Relaxed structures from a DFT study of the etch step (*N)2(*NH)Si(OH) + H2O(g) → (*N)2Si(OH)2···*NH2 (H2O adding across the Si-N back bond (to *NH)) on β-Si3N4(0001) with 6.0 OH and 6.0 NH per nm²

They can include metastable forms, forms that only their symmetry keeps from distorting, and reference structures, such as a clean host or a free molecule. Many lattices were held, and may come from another functional. Learned potentials proposed many of the starting structures, and made any amorphous part.

A slab (38 H, 60 N, 10 O and 45 Si atoms), relaxed in r2SCAN+rVV10 with the first 60 atoms held:
153
Lattice="13.1581 0 0 -6.5791 11.3953 0 0 0 25" pbc="T T F"
H 10.907 0.976 6
H 6.859 1.361 6
H 1.971 1.461 6
H 4.328 4.775 6
H 0.28 5.159 6
H 8.55 5.26 6
H -2.251 8.573 6
H 6.859 8.958 6
H 1.971 9.058 6
H 4.546 1.866 6.36
H -0.657 2.727 6.36
H 9.268 3.005 6.359
H -2.033 5.664 6.36
H 5.922 6.525 6.36
H 2.69 6.803 6.359
H 4.546 9.463 6.36
H -0.657 10.323 6.36
H -3.89 10.602 6.359
N 8.772 0 7.197
Si 10.487 0.212 7.197
Si 7.731 1.378 7.197
Si 1.52 2.207 7.197
N -0.203 2.392 7.197
N 4.609 2.426 7.197
N 8.752 2.779 7.197
N 2.193 3.798 7.197
Si 3.908 4.011 7.197
Si 1.152 5.177 7.197
Si 8.099 6.006 7.197
N -1.97 6.225 7.197
N 6.376 6.19 7.197
N 2.173 6.577 7.197
N -4.386 7.597 7.197
Si -2.672 7.809 7.197
Si 7.731 8.975 7.197
Si 1.52 9.804 7.197
N -0.203 9.989 7.197
N 4.609 10.023 7.197
N -4.406 10.375 7.197
N 4.386 0 8.649
N 10.985 1.02 8.649
N 1.97 1.372 8.649
N 6.782 1.406 8.649
Si 5.059 1.591 8.649
Si -1.152 2.42 8.649
Si 9.251 3.586 8.649
N -2.193 3.798 8.649
N 4.406 4.818 8.649
N 0.203 5.205 8.649
N 8.549 5.171 8.649
Si -1.52 5.39 8.649
Si 5.427 6.218 8.649
Si 2.672 7.384 8.649
N 4.386 7.597 8.649
N -2.173 8.617 8.649
N 1.97 8.969 8.649
N 6.782 9.003 8.649
Si 5.059 9.188 8.649
Si -1.152 10.017 8.649
Si -3.908 11.183 8.649
Si 10.504 0.195 10.104
Si 7.744 1.378 10.091
Si 1.514 2.189 10.148
N -0.22 2.409 10.104
N 4.618 2.411 10.094
N 8.761 2.784 10.092
N 2.189 3.784 10.116
Si 3.906 3.994 10.096
Si 1.161 5.175 10.093
Si 8.073 6.009 10.097
N -1.968 6.219 10.087
N 6.349 6.186 10.104
N 2.181 6.582 10.093
N 8.77 7.596 10.121
Si -2.669 7.804 10.096
Si 7.744 8.991 10.094
Si 1.507 9.8 10.1
N -0.217 9.994 10.099
N 4.624 10.005 10.104
N -4.385 10.385 10.098
N 2.207 11.389 10.125
N 6.815 1.408 11.541
Si -1.216 2.45 11.503
Si 9.215 3.61 11.548
N 4.37 4.795 11.548
N 0.21 5.213 11.54
N 8.494 5.169 11.548
Si -1.507 5.406 11.541
N -2.155 8.587 11.55
N 1.942 8.96 11.548
N 6.805 9.013 11.546
N 11.02 0.996 11.573
N 1.891 1.343 11.62
Si 5.093 1.598 11.558
N 10.926 3.829 11.603
Si 5.396 6.177 11.568
Si 2.667 7.388 11.555
Si 5.086 9.163 11.556
Si -1.166 10.009 11.562
Si -3.912 11.198 11.572
N 4.391 0.009 11.652
N 4.386 7.585 11.652
N 4.646 2.479 12.948
N -4.344 10.256 12.944
Si 10.487 0.186 13.028
Si 7.742 1.344 13.008
N -0.295 2.663 13.017
N 8.773 2.715 12.952
Si 3.821 3.976 13.003
Si 1.181 5.124 12.996
Si 8.095 5.993 13.022
N -2.015 6.233 12.96
N 6.395 6.194 12.975
N 2.196 6.503 12.955
Si -2.689 7.811 13.013
Si 7.747 8.918 13.002
Si 1.536 9.802 13.013
N -0.165 10.02 12.969
N 4.561 10 12.967
N 2.119 3.706 13.121
N 8.775 7.56 13.149
N 2.208 11.382 13.143
Si 1.469 1.991 13.246
H -0.414 3.622 13.36
H 4.16 1.865 13.618
H 9.517 2.692 13.647
H -2.49 5.609 13.614
H 2.972 6.4 13.612
H 4.053 9.376 13.597
H -3.603 10.221 13.641
H -0.466 10.738 13.63
H -0.876 2.142 13.685
H 6.076 6.887 13.653
O 0.489 0.696 13.943
H -5.568 11.273 13.925
H 6.025 1.951 14.202
H -0.544 5.814 14.174
H 1.877 8.008 14.227
H -1.305 8.985 14.236
H 5.99 9.518 14.156
O 6.763 1.322 14.312
H 8.385 4.225 14.291
O 4.253 4.875 14.308
O 0.161 5.15 14.284
H 5.187 5.135 14.272
O 8.628 5.163 14.325
O -2.218 8.661 14.324
O 6.758 8.932 14.301
O 2.059 8.961 14.311
O 11.028 0.981 14.355
O 2.671 1.608 14.399
H 11.959 0.708 14.544
H 2.373 0.96 15.042
